Relaxed structures from a DFT study of HCN adsorbed on hydroxylated α-Al2O3(0001), with 15.3 bridging OH per nm²

They can include metastable forms and reference structures, such as a clean host or a free molecule. Learned potentials proposed many of the starting structures, and made any amorphous part.

The free adsorbate (1 C, 1 H and 1 N atoms), relaxed in r2SCAN+rVV10:
3
pbc="F F F"
C -0.023 -0.013 -0.001
N 0.972 0.555 0.057
H -0.949 -0.542 -0.055

A slab (49 Al, 1 C, 22 H, 1 N and 84 O atoms), relaxed in r2SCAN+rVV10 with the first 35 atoms held:
157
Lattice="12.5758 0 0 -6.2879 10.891 0 0 0 24" pbc="T T F"
Al 0.001 0 5
Al 8.085 1.556 5
Al 3.594 3.112 5
Al -0.897 4.668 5
Al 7.187 6.224 5
Al 2.696 7.78 5
Al -1.796 9.335 5
O 11.002 0.59 5.137
O 1.299 1.069 5.137
O 3.871 1.453 5.137
O 6.511 2.146 5.137
O 9.383 2.625 5.137
O -0.621 3.009 5.137
O 2.019 3.702 5.137
O 4.892 4.181 5.137
O 7.464 4.565 5.137
O -2.472 5.258 5.137
O 0.401 5.737 5.137
O 2.972 6.121 5.137
O 5.612 6.814 5.137
O -4.091 7.293 5.137
O -1.519 7.677 5.137
O 1.121 8.369 5.137
O 3.994 8.848 5.137
O 6.565 9.233 5.137
O -3.37 9.925 5.137
O -0.498 10.404 5.137
O 2.074 10.789 5.137
Al 5.391 1.038 6.002
Al 0.899 2.594 6.002
Al 8.984 4.149 6.002
Al 4.492 5.705 6.002
Al 0.001 7.261 6.002
Al -4.49 8.817 6.002
Al 3.594 10.373 6.002
Al 2.695 0.519 6.281
Al 10.78 2.075 6.281
Al 6.289 3.631 6.281
Al 1.797 5.186 6.281
Al -2.694 6.742 6.281
Al 5.391 8.298 6.281
Al 0.898 9.854 6.28
O 4.276 0.066 7.28
O 6.789 0.559 7.278
O 9.597 0.932 7.28
O -0.217 1.621 7.281
O 2.297 2.115 7.277
O 5.106 2.489 7.279
O 7.869 3.177 7.28
O 10.382 3.671 7.278
O 0.614 4.045 7.278
O 3.377 4.733 7.28
O 5.891 5.227 7.277
O 8.7 5.6 7.279
O -1.114 6.29 7.281
O 1.398 6.784 7.279
O 4.208 7.157 7.278
O 6.971 7.845 7.28
O -3.091 8.338 7.278
O -0.282 8.713 7.281
O 2.478 9.4 7.282
O 4.991 9.894 7.279
O -4.775 10.268 7.279
Al 2.697 7.777 8.147
Al -1.796 9.335 8.149
Al 8.085 1.556 8.15
Al 3.593 3.111 8.151
Al -0.897 4.666 8.153
Al 7.188 6.222 8.151
Al -6.286 10.89 8.153
Al 5.386 1.041 8.611
Al 0.895 2.593 8.612
Al 8.981 4.151 8.613
Al 4.491 5.705 8.611
Al -0.003 7.262 8.613
Al -4.494 8.817 8.612
Al 3.592 10.373 8.611
O 8.36 0.118 9.468
O 11.184 0.477 9.469
O 1.111 0.963 9.466
O 3.868 1.676 9.463
O 6.695 2.034 9.467
O 9.198 2.519 9.466
O -0.623 3.233 9.464
O 2.202 3.589 9.465
O 4.705 4.075 9.465
O 7.461 4.788 9.464
O -2.288 5.146 9.468
O 0.214 5.633 9.467
O 2.967 6.344 9.457
O 5.799 6.702 9.463
O 8.301 7.187 9.466
O -1.519 7.902 9.467
O 1.303 8.26 9.479
O 3.806 8.742 9.469
O 6.563 9.456 9.463
O -3.187 9.813 9.466
O -0.684 10.301 9.465
Al 2.694 0.517 10.39
Al 10.783 2.074 10.389
Al 6.288 3.63 10.39
Al 1.796 5.183 10.387
Al -2.693 6.741 10.391
Al 5.397 8.297 10.389
Al 0.892 9.857 10.386
Al 12.554 0.02 10.726
Al 8.065 1.582 10.72
Al 3.57 3.13 10.721
Al -0.92 4.689 10.725
Al 7.167 6.243 10.722
Al 2.682 7.787 10.711
Al -1.822 9.354 10.718
O 6.936 0.449 11.604
H 4.813 0.61 11.645
O 9.602 1.098 11.571
O -0.424 1.541 11.627
O 2.441 2 11.604
O 5.11 2.656 11.569
O 7.66 3.098 11.627
O -2.046 3.554 11.608
O 0.622 4.217 11.569
O 3.169 4.653 11.62
O 6.035 5.114 11.607
H 3.926 5.262 11.643
O 8.706 5.766 11.568
O -1.323 6.209 11.628
O 1.558 6.672 11.616
O 4.222 7.321 11.554
O 6.763 7.764 11.626
O -2.944 8.224 11.608
O -0.279 8.894 11.587
O 2.293 9.329 11.631
O 5.135 9.78 11.606
H 3.048 9.947 11.617
O -4.769 10.433 11.567
O -2.22 10.876 11.626
H 0.33 2.156 11.652
H 8.41 3.717 11.653
H -0.569 6.821 11.667
H 7.515 8.379 11.656
H 2.812 1.73 12.447
H -1.662 3.281 12.444
H 6.411 4.84 12.447
H 1.939 6.358 12.441
H -2.563 7.944 12.444
H 5.501 9.494 12.446
H 7.306 0.208 12.456
H 9.772 1.366 12.474
H 5.27 2.913 12.476
H 0.792 4.457 12.48
H 8.875 6.009 12.477
H 4.443 7.434 12.478
H -0.197 9.227 12.481
H -4.599 10.674 12.477
H 2.271 8.709 13.337
C 2.411 8.116 14.251
N 2.595 7.429 15.156

A slab (49 Al, 1 C, 22 H, 1 N and 84 O atoms), relaxed in r2SCAN+rVV10 with the first 35 atoms held:
157
Lattice="12.5758 0 0 -6.2879 10.891 0 0 0 24" pbc="T T F"
Al 0.001 0 5
Al 8.085 1.556 5
Al 3.594 3.112 5
Al -0.897 4.668 5
Al 7.187 6.224 5
Al 2.696 7.78 5
Al -1.796 9.335 5
O 11.002 0.59 5.137
O 1.299 1.069 5.137
O 3.871 1.453 5.137
O 6.511 2.146 5.137
O 9.383 2.625 5.137
O -0.621 3.009 5.137
O 2.019 3.702 5.137
O 4.892 4.181 5.137
O 7.464 4.565 5.137
O -2.472 5.258 5.137
O 0.401 5.737 5.137
O 2.972 6.121 5.137
O 5.612 6.814 5.137
O -4.091 7.293 5.137
O -1.519 7.677 5.137
O 1.121 8.369 5.137
O 3.994 8.848 5.137
O 6.565 9.233 5.137
O -3.37 9.925 5.137
O -0.498 10.404 5.137
O 2.074 10.789 5.137
Al 5.391 1.038 6.002
Al 0.899 2.594 6.002
Al 8.984 4.149 6.002
Al 4.492 5.705 6.002
Al 0.001 7.261 6.002
Al -4.49 8.817 6.002
Al 3.594 10.373 6.002
Al 2.696 0.519 6.281
Al 10.781 2.075 6.28
Al 6.288 3.631 6.281
Al 1.797 5.187 6.281
Al -2.694 6.743 6.281
Al 5.39 8.299 6.281
Al 0.899 9.854 6.281
O 4.276 0.066 7.281
O 6.788 0.561 7.279
O 9.598 0.934 7.278
O -0.215 1.621 7.28
O 2.298 2.115 7.278
O 5.107 2.489 7.28
O 7.868 3.177 7.282
O 10.381 3.67 7.279
O 0.615 4.044 7.278
O 3.377 4.733 7.28
O 5.891 5.227 7.278
O 8.699 5.599 7.28
O -1.115 6.288 7.28
O 1.399 6.782 7.277
O 4.208 7.156 7.279
O 6.97 7.845 7.28
O -3.092 8.338 7.278
O -0.284 8.713 7.278
O 2.479 9.401 7.279
O 4.992 9.894 7.277
O -4.774 10.268 7.279
Al 8.087 1.554 8.146
Al 3.594 3.111 8.149
Al -0.896 4.666 8.152
Al 7.187 6.223 8.15
Al 2.695 7.778 8.151
Al -1.795 9.334 8.152
Al -6.286 10.89 8.151
Al 5.387 1.038 8.613
Al 0.896 2.593 8.612
Al 8.981 4.15 8.611
Al 4.488 5.708 8.611
Al -0.003 7.261 8.612
Al -4.493 8.819 8.613
Al 3.593 10.372 8.611
O 8.357 0.12 9.457
O 11.188 0.478 9.464
O 1.114 0.964 9.466
O 3.871 1.679 9.466
O 6.692 2.037 9.479
O 9.195 2.518 9.469
O -0.623 3.232 9.463
O 2.203 3.59 9.465
O 4.705 4.078 9.465
O 7.462 4.785 9.468
O -2.29 5.145 9.468
O 0.213 5.63 9.465
O 2.969 6.344 9.463
O 5.797 6.702 9.466
O 8.3 7.187 9.465
O -1.521 7.9 9.463
O 1.304 8.257 9.464
O 3.807 8.743 9.464
O 6.563 9.455 9.463
O -3.186 9.814 9.468
O -0.684 10.3 9.466
Al 2.697 0.517 10.391
Al 10.786 2.073 10.389
Al 6.282 3.634 10.386
Al 1.796 5.185 10.39
Al -2.691 6.742 10.389
Al 5.389 8.298 10.39
Al 0.898 9.85 10.387
Al 12.556 0.019 10.722
Al 8.071 1.563 10.71
Al 3.568 3.131 10.717
Al -0.92 4.688 10.725
Al 7.167 6.25 10.72
Al 2.671 7.798 10.721
Al -1.818 9.356 10.725
O 6.945 0.448 11.612
O 9.61 1.097 11.556
O -0.423 1.54 11.626
O 2.445 2.001 11.608
O 5.11 2.671 11.588
O 7.683 3.104 11.631
O -2.051 3.556 11.606
H 8.438 3.722 11.621
O 0.621 4.209 11.567
O 3.17 4.652 11.625
O 6.039 5.116 11.604
H 3.914 5.278 11.645
O 8.704 5.766 11.571
O -1.322 6.209 11.626
O 1.543 6.667 11.604
O 4.212 7.324 11.568
O 6.762 7.766 11.627
O -2.944 8.222 11.608
O -0.277 8.884 11.569
O 2.27 9.32 11.62
O 5.138 9.781 11.607
H 3.026 9.93 11.643
O -4.768 10.434 11.567
O -2.221 10.877 11.628
H 4.821 0.597 11.668
H 0.329 2.155 11.655
H -0.569 6.823 11.652
H 7.512 8.385 11.652
H 7.317 0.138 12.442
H 2.828 1.721 12.443
H -1.681 3.271 12.445
H 1.914 6.398 12.447
H -2.56 7.949 12.444
H 5.515 9.506 12.446
H 9.825 1.227 12.479
H 5.186 3.01 12.481
H 0.791 4.451 12.476
H 6.407 4.878 12.457
H 8.874 6.034 12.474
H 4.372 7.581 12.476
H -0.107 9.123 12.48
H -4.598 10.676 12.477
H 7.576 2.481 13.329
C 7.619 1.89 14.255
N 7.69 1.206 15.177

A slab (49 Al, 1 C, 22 H, 1 N and 84 O atoms), relaxed in r2SCAN+rVV10 with the first 35 atoms held:
157
Lattice="12.5758 0 0 -6.2879 10.891 0 0 0 24" pbc="T T F"
Al 0.001 0 5
Al 8.085 1.556 5
Al 3.594 3.112 5
Al -0.897 4.668 5
Al 7.187 6.224 5
Al 2.696 7.78 5
Al -1.796 9.335 5
O 11.002 0.59 5.137
O 1.299 1.069 5.137
O 3.871 1.453 5.137
O 6.511 2.146 5.137
O 9.383 2.625 5.137
O -0.621 3.009 5.137
O 2.019 3.702 5.137
O 4.892 4.181 5.137
O 7.464 4.565 5.137
O -2.472 5.258 5.137
O 0.401 5.737 5.137
O 2.972 6.121 5.137
O 5.612 6.814 5.137
O -4.091 7.293 5.137
O -1.519 7.677 5.137
O 1.121 8.369 5.137
O 3.994 8.848 5.137
O 6.565 9.233 5.137
O -3.37 9.925 5.137
O -0.498 10.404 5.137
O 2.074 10.789 5.137
Al 5.391 1.038 6.002
Al 0.899 2.594 6.002
Al 8.984 4.149 6.002
Al 4.492 5.705 6.002
Al 0.001 7.261 6.002
Al -4.49 8.817 6.002
Al 3.594 10.373 6.002
Al 2.696 0.519 6.281
Al 10.78 2.074 6.281
Al 6.289 3.631 6.281
Al 1.798 5.187 6.281
Al -2.695 6.743 6.281
Al 5.39 8.299 6.281
Al 0.899 9.855 6.281
O 4.276 0.066 7.28
O 6.789 0.559 7.278
O 9.597 0.933 7.278
O -0.216 1.622 7.28
O 2.298 2.115 7.277
O 5.107 2.489 7.279
O 7.869 3.178 7.281
O 10.381 3.672 7.279
O 0.615 4.045 7.278
O 3.378 4.733 7.28
O 5.891 5.226 7.278
O 8.7 5.601 7.28
O -1.115 6.288 7.282
O 1.398 6.782 7.279
O 4.208 7.156 7.279
O 6.971 7.845 7.28
O -3.092 8.338 7.278
O -0.284 8.711 7.28
O 2.478 9.4 7.28
O 4.992 9.894 7.277
O -4.775 10.268 7.279
Al -0.896 4.665 8.146
Al 7.187 6.223 8.149
Al 0 -0.001 8.151
Al 8.086 1.555 8.152
Al 3.595 3.11 8.151
Al 2.697 7.778 8.152
Al -1.796 9.335 8.15
Al 5.388 1.039 8.612
Al 0.898 2.593 8.611
Al 8.98 4.15 8.613
Al 4.489 5.705 8.612
Al -0.002 7.262 8.611
Al -4.495 8.82 8.611
Al 3.59 10.373 8.612
O 8.36 0.121 9.463
O 11.185 0.478 9.464
O 1.112 0.964 9.464
O 3.868 1.676 9.463
O 6.695 2.034 9.468
O 9.197 2.521 9.466
O -0.626 3.232 9.457
O 2.206 3.59 9.463
O 4.707 4.076 9.466
O 7.464 4.79 9.466
O -2.291 5.148 9.479
O 0.212 5.63 9.469
O 2.97 6.344 9.463
O 5.796 6.702 9.465
O 8.298 7.19 9.465
O -1.521 7.897 9.468
O 1.303 8.257 9.468
O 3.806 8.742 9.465
O 6.562 9.456 9.463
O -3.186 9.814 9.466
O -0.683 10.298 9.465
Al 2.695 0.518 10.39
Al 10.779 2.071 10.387
Al 6.29 3.629 10.391
Al 1.803 5.185 10.389
Al -2.701 6.746 10.386
Al 5.389 8.296 10.39
Al 0.902 9.853 10.389
Al 12.552 0.019 10.721
Al 8.063 1.577 10.725
Al 3.573 3.131 10.722
Al -0.911 4.675 10.71
Al 7.161 6.243 10.718
Al 2.673 7.799 10.725
Al -1.816 9.361 10.719
O 6.937 0.443 11.608
O 9.604 1.105 11.569
O -0.424 1.541 11.62
O 2.442 2.003 11.607
H 0.332 2.151 11.642
O 5.113 2.654 11.567
O 7.66 3.097 11.628
O -2.035 3.56 11.615
O 0.628 4.209 11.555
O 3.17 4.652 11.626
O 6.039 5.112 11.608
O 8.704 5.782 11.587
O -1.3 6.218 11.63
O 1.542 6.668 11.605
H -0.545 6.836 11.617
O 4.214 7.321 11.567
O 6.763 7.764 11.625
O -2.945 8.228 11.604
H 7.508 8.389 11.645
O -0.279 8.877 11.571
O 2.271 9.321 11.626
O 5.136 9.779 11.604
O -4.771 10.435 11.568
O -2.221 10.878 11.627
H 4.817 0.606 11.653
H 8.413 3.709 11.667
H 3.922 5.267 11.655
H 3.024 9.935 11.652
H 7.321 0.169 12.444
H 2.818 1.728 12.446
H -1.655 3.247 12.441
H 6.42 4.832 12.443
H 1.909 6.383 12.445
H 5.507 9.51 12.447
H 9.773 1.346 12.48
H 5.282 2.897 12.477
H 0.847 4.328 12.478
H 8.784 6.116 12.48
H 4.384 7.562 12.477
H -2.576 7.989 12.456
H -0.109 9.145 12.474
H -4.611 10.692 12.476
H -1.346 5.598 13.333
C -1.231 5.011 14.255
N -1.076 4.333 15.172

A slab (49 Al, 1 C, 22 H, 1 N and 84 O atoms), relaxed in r2SCAN+rVV10 with the first 35 atoms held:
157
Lattice="12.5758 0 0 -6.2879 10.891 0 0 0 24" pbc="T T F"
Al 0.001 0 5
Al 8.085 1.556 5
Al 3.594 3.112 5
Al -0.897 4.668 5
Al 7.187 6.224 5
Al 2.696 7.78 5
Al -1.796 9.335 5
O 11.002 0.59 5.137
O 1.299 1.069 5.137
O 3.871 1.453 5.137
O 6.511 2.146 5.137
O 9.383 2.625 5.137
O -0.621 3.009 5.137
O 2.019 3.702 5.137
O 4.892 4.181 5.137
O 7.464 4.565 5.137
O -2.472 5.258 5.137
O 0.401 5.737 5.137
O 2.972 6.121 5.137
O 5.612 6.814 5.137
O -4.091 7.293 5.137
O -1.519 7.677 5.137
O 1.121 8.369 5.137
O 3.994 8.848 5.137
O 6.565 9.233 5.137
O -3.37 9.925 5.137
O -0.498 10.404 5.137
O 2.074 10.789 5.137
Al 5.391 1.038 6.002
Al 0.899 2.594 6.002
Al 8.984 4.149 6.002
Al 4.492 5.705 6.002
Al 0.001 7.261 6.002
Al -4.49 8.817 6.002
Al 3.594 10.373 6.002
Al 2.696 0.519 6.28
Al 10.78 2.075 6.28
Al 6.288 3.631 6.281
Al 1.798 5.187 6.281
Al -2.694 6.743 6.281
Al 5.39 8.298 6.281
Al 0.899 9.854 6.281
O 4.276 0.066 7.28
O 6.79 0.559 7.278
O 9.599 0.933 7.28
O -0.217 1.621 7.282
O 2.296 2.115 7.279
O 5.106 2.489 7.278
O 7.869 3.177 7.28
O 10.383 3.671 7.278
O 0.614 4.044 7.28
O 3.377 4.733 7.281
O 5.89 5.226 7.277
O 8.699 5.6 7.279
O -1.114 6.289 7.28
O 1.399 6.782 7.278
O 4.207 7.157 7.278
O 6.97 7.845 7.28
O -3.092 8.338 7.277
O -0.283 8.712 7.279
O 2.479 9.401 7.281
O 4.991 9.896 7.279
O -4.774 10.269 7.278
Al 8.085 1.555 8.149
Al -6.285 10.889 8.146
Al 3.595 3.11 8.152
Al -0.898 4.667 8.15
Al 7.186 6.223 8.151
Al 2.696 7.778 8.152
Al -1.795 9.334 8.151
Al 5.387 1.037 8.612
Al 0.897 2.594 8.611
Al 8.979 4.152 8.611
Al 4.488 5.705 8.612
Al -0.002 7.263 8.613
Al -4.491 8.816 8.611
Al 3.591 10.373 8.613
O 8.363 0.123 9.466
O 11.184 0.48 9.479
O 1.111 0.962 9.469
O 3.868 1.677 9.463
O 6.694 2.034 9.465
O 9.197 2.522 9.465
O -0.622 3.23 9.468
O 2.202 3.589 9.468
O 4.704 4.075 9.465
O 7.461 4.788 9.463
O -2.288 5.146 9.466
O 0.215 5.631 9.466
O 2.971 6.345 9.463
O 5.795 6.701 9.465
O 8.299 7.187 9.464
O -1.521 7.899 9.463
O 1.306 8.258 9.468
O 3.808 8.744 9.466
O 6.56 9.456 9.457
O -3.184 9.813 9.463
O -0.682 10.299 9.466
Al 2.702 0.518 10.389
Al 10.773 2.078 10.386
Al 6.287 3.629 10.39
Al 1.8 5.186 10.389
Al -2.695 6.742 10.39
Al 5.389 8.295 10.387
Al 0.9 9.852 10.391
Al 12.563 0.008 10.711
Al 8.059 1.575 10.718
Al 3.571 3.132 10.725
Al -0.917 4.694 10.72
Al 7.163 6.242 10.721
Al 2.673 7.8 10.725
Al -1.816 9.355 10.722
O 6.937 0.445 11.608
O 9.602 1.114 11.587
O -0.402 1.55 11.63
O 2.44 2.001 11.606
H 0.353 2.168 11.617
O 5.112 2.653 11.567
O 7.661 3.096 11.625
O -2.046 3.56 11.604
H 8.406 3.721 11.645
O 0.619 4.21 11.571
O 3.169 4.653 11.627
O 6.034 5.112 11.604
O 8.703 5.768 11.568
O -1.322 6.21 11.627
O 1.547 6.666 11.608
O 4.215 7.329 11.569
O 6.762 7.764 11.62
O -2.947 8.226 11.607
H 7.519 8.374 11.643
O -0.277 8.878 11.567
O 2.27 9.321 11.628
O 5.151 9.784 11.615
O -4.761 10.433 11.555
O -2.22 10.876 11.626
H 4.821 0.6 11.655
H 3.923 5.267 11.652
H -0.573 6.829 11.653
H 3.024 9.933 11.667
H 7.318 0.165 12.443
H 2.807 1.715 12.446
H 6.406 4.842 12.447
H 1.931 6.393 12.444
H -2.571 7.952 12.446
H 5.531 9.471 12.441
H 9.683 1.448 12.481
H 5.282 2.894 12.477
H -1.678 3.321 12.456
H 0.789 4.477 12.474
H 8.863 6.025 12.476
H 4.384 7.569 12.48
H -0.107 9.12 12.477
H -4.542 10.553 12.478
H -0.444 0.932 13.335
C 12.246 0.345 14.256
N 6.111 10.557 15.173
